Relaxed structures: Fm-3m CaO(100) on F-43m BeTe(110)

6 cells of CaO(100) on 3 of BeTe(110), with [011] along [1-1-2]; the film is strained by +2.0% and −3.8% in the plane and +0.6% along its normal. The learned potential PET-MAD placed the film on the substrate, for up to three pairs of terminations. DFT then relaxed up to 6 Å on each side of the interface, with the rest of the substrate held and the rest of the film rigid, and the same atoms of each slab alone.

The interface (30 Be, 48 Ca, 48 O and 30 Te atoms), relaxed in r2SCAN+rVV10:
156
Lattice="3.9915 5.6448 0 -7.983 5.6448 0 0 0 51.2" pbc="T T F"
Te 0.005 1.301 6.678
Te -3.986 6.946 6.678
Te 0.005 6.946 6.678
Be -1.99 2.413 7.319
Be -5.982 8.058 7.319
Be -1.99 8.058 7.319
Be 0.002 0.013 8.76
Te -5.985 4.237 8.842
Te -1.993 4.237 8.842
Te 1.998 4.237 8.842
Be -3.989 5.658 8.76
Be 0.002 5.658 8.76
Te 0.002 1.399 10.806
Be -1.994 2.812 10.833
Te -3.989 7.044 10.806
Te 0.002 7.044 10.806
Be -5.985 8.457 10.833
Be -1.994 8.457 10.833
Be 0 0 12.803
Te -5.987 4.234 12.803
Te -1.996 4.234 12.803
Te 1.996 4.234 12.803
Be -3.991 5.645 12.803
Be 0 5.645 12.803
Te 0 1.411 14.799
Be -1.996 2.822 14.799
Be 1.996 2.822 14.799
Te -3.991 7.056 14.799
Te 0 7.056 14.799
Be -1.996 8.467 14.799
Be 0 0 16.794
Te -5.987 4.234 16.794
Te -1.996 4.234 16.794
Te 1.996 4.234 16.794
Be -3.991 5.645 16.794
Be 0 5.645 16.794
Te 0 1.411 18.79
Be -1.996 2.822 18.79
Be 1.996 2.822 18.79
Te -3.991 7.056 18.79
Te 0 7.056 18.79
Be -1.996 8.467 18.79
Be -3.996 5.63 20.741
Te -2.007 4.231 20.774
Te 1.966 4.248 20.762
Be 3.979 5.631 20.755
Te -1.999 9.871 20.767
Be -0.022 5.68 20.853
Te -0.049 1.437 22.745
Be -2.087 2.808 22.746
Be 1.942 2.859 22.744
Te -4.017 7.11 22.703
Be -1.951 8.416 22.725
Te -0.017 6.991 22.943
Be -3.999 5.308 24.196
Be -4.045 10.904 24.247
Te -2.004 9.822 24.74
Te -2.064 4.136 24.793
Te 1.993 4.061 24.848
Be -0.063 5.546 25.474
O -0.067 5.943 26.932
Ca -0.44 8.349 27.59
Ca 0.229 3.445 27.721
Ca -2.493 5.419 27.731
Ca 2.273 6.378 27.714
Ca -5.091 7.337 27.733
O 0.546 1.185 27.818
Ca -3.114 10.116 27.786
O -2.091 3.041 27.921
O -4.734 4.989 27.867
O -2.751 7.745 27.855
O 2.534 4.051 27.961
O 0.211 3.582 30.13
O -2.387 5.438 30.133
O 2.179 6.361 30.145
Ca -2.767 7.781 30.143
O -0.442 8.205 30.119
Ca 0.557 1.19 30.159
Ca -2.118 3.069 30.154
Ca 2.551 4.011 30.183
Ca -4.762 4.955 30.156
O -5.109 7.297 30.165
O -3.088 10.141 30.175
Ca -0.106 5.904 30.255
O 0.556 1.192 32.563
O -2.105 3.074 32.563
Ca 0.223 3.545 32.563
O 2.552 4.015 32.563
O -4.766 4.956 32.563
Ca -2.438 5.426 32.563
O -0.109 5.896 32.563
Ca 2.219 6.367 32.563
Ca -5.099 7.308 32.563
O -2.77 7.778 32.563
Ca -0.442 8.248 32.563
Ca -3.103 10.13 32.563
Ca 0.556 1.192 34.974
Ca -2.105 3.074 34.974
O 0.223 3.545 34.974
Ca 2.552 4.015 34.974
Ca -4.766 4.956 34.974
O -2.438 5.426 34.974
Ca -0.109 5.896 34.974
O 2.219 6.367 34.974
O -5.099 7.308 34.974
Ca -2.77 7.778 34.974
O -0.442 8.248 34.974
O -3.103 10.13 34.974
O 0.556 1.192 37.384
O -2.105 3.074 37.384
Ca 0.223 3.545 37.384
O 2.552 4.015 37.384
O -4.766 4.956 37.384
Ca -2.438 5.426 37.384
O -0.109 5.896 37.384
Ca 2.219 6.367 37.384
Ca -5.099 7.308 37.384
O -2.77 7.778 37.384
Ca -0.442 8.248 37.384
Ca -3.103 10.13 37.384
Ca 0.556 1.192 39.795
Ca -2.105 3.074 39.795
O 0.223 3.545 39.795
Ca 2.552 4.015 39.795
Ca -4.766 4.956 39.795
O -2.438 5.426 39.795
Ca -0.109 5.896 39.795
O 2.219 6.367 39.795
O -5.099 7.308 39.795
Ca -2.77 7.778 39.795
O -0.442 8.248 39.795
O -3.103 10.13 39.795
O 0.555 1.193 42.181
O -2.106 3.074 42.181
Ca 0.224 3.544 42.193
O 2.551 4.015 42.181
O -4.767 4.956 42.181
Ca -2.437 5.426 42.193
O -0.11 5.897 42.181
Ca 2.22 6.367 42.193
Ca -5.098 7.308 42.193
O -2.771 7.778 42.181
Ca -0.441 8.248 42.193
Ca -3.102 10.13 42.193
O 0.223 3.543 44.536
O -2.438 5.424 44.536
O 2.219 6.365 44.536
O -5.099 7.306 44.536
O -0.442 8.247 44.536
O -3.103 10.128 44.536
Ca 0.556 1.192 44.57
Ca -2.104 3.073 44.57
Ca 2.552 4.014 44.57
Ca -4.765 4.955 44.57
Ca -0.109 5.896 44.57
Ca -2.77 7.777 44.57

The strained slab of Fm-3m CaO(100) alone (48 Ca and 48 O atoms), relaxed in r2SCAN+rVV10:
96
Lattice="3.9915 5.6448 0 -7.983 5.6448 0 0 0 30.24" pbc="T T F"
Ca 0.195 3.543 6.739
Ca -2.466 5.425 6.739
Ca 2.19 6.366 6.739
Ca -5.127 7.306 6.739
Ca -0.471 8.247 6.739
Ca -3.132 10.129 6.739
O 0.527 1.191 6.762
O -2.134 3.073 6.762
O 2.523 4.013 6.762
O -4.795 4.954 6.762
O -0.138 5.895 6.762
O -2.799 7.777 6.762
Ca 0.527 1.191 9.109
Ca -2.134 3.073 9.109
O 0.194 3.543 9.099
Ca 2.523 4.014 9.109
Ca -4.795 4.954 9.109
O -2.467 5.425 9.099
Ca -0.138 5.895 9.109
O 2.19 6.366 9.099
O -5.128 7.306 9.099
Ca -2.799 7.777 9.109
O -0.471 8.247 9.099
O -3.132 10.129 9.099
O 0.527 1.192 11.505
O -2.134 3.073 11.505
Ca 0.195 3.544 11.505
O 2.523 4.014 11.505
O -4.795 4.955 11.505
Ca -2.466 5.425 11.505
O -0.138 5.896 11.505
Ca 2.19 6.366 11.505
Ca -5.128 7.307 11.505
O -2.799 7.777 11.505
Ca -0.471 8.248 11.505
Ca -3.132 10.129 11.505
Ca 0.527 1.192 13.915
Ca -2.134 3.073 13.915
O 0.195 3.544 13.915
Ca 2.523 4.014 13.915
Ca -4.795 4.955 13.915
O -2.466 5.425 13.915
Ca -0.138 5.896 13.915
O 2.19 6.366 13.915
O -5.128 7.307 13.915
Ca -2.799 7.777 13.915
O -0.471 8.248 13.915
O -3.132 10.129 13.915
O 0.527 1.192 16.326
O -2.134 3.073 16.326
Ca 0.195 3.544 16.326
O 2.523 4.014 16.326
O -4.795 4.955 16.326
Ca -2.466 5.425 16.326
O -0.138 5.896 16.326
Ca 2.19 6.366 16.326
Ca -5.128 7.307 16.326
O -2.799 7.777 16.326
Ca -0.471 8.248 16.326
Ca -3.132 10.129 16.326
Ca 0.527 1.192 18.736
Ca -2.134 3.073 18.736
O 0.195 3.544 18.736
Ca 2.523 4.014 18.736
Ca -4.795 4.955 18.736
O -2.466 5.425 18.736
Ca -0.138 5.896 18.736
O 2.19 6.366 18.736
O -5.128 7.307 18.736
Ca -2.799 7.777 18.736
O -0.471 8.248 18.736
O -3.132 10.129 18.736
O 0.526 1.192 21.123
O -2.135 3.074 21.123
Ca 0.195 3.543 21.135
O 2.522 4.014 21.123
O -4.796 4.955 21.123
Ca -2.466 5.425 21.135
O -0.139 5.896 21.123
Ca 2.191 6.366 21.135
Ca -5.127 7.307 21.135
O -2.8 7.777 21.123
Ca -0.47 8.248 21.135
Ca -3.131 10.129 21.135
Ca 0.528 1.191 23.512
Ca -2.133 3.072 23.512
O 0.194 3.542 23.477
Ca 2.523 4.013 23.512
Ca -4.794 4.954 23.512
O -2.467 5.423 23.477
Ca -0.138 5.895 23.512
O 2.19 6.364 23.477
O -5.128 7.305 23.477
Ca -2.799 7.776 23.512
O -0.471 8.246 23.477
O -3.132 10.127 23.477
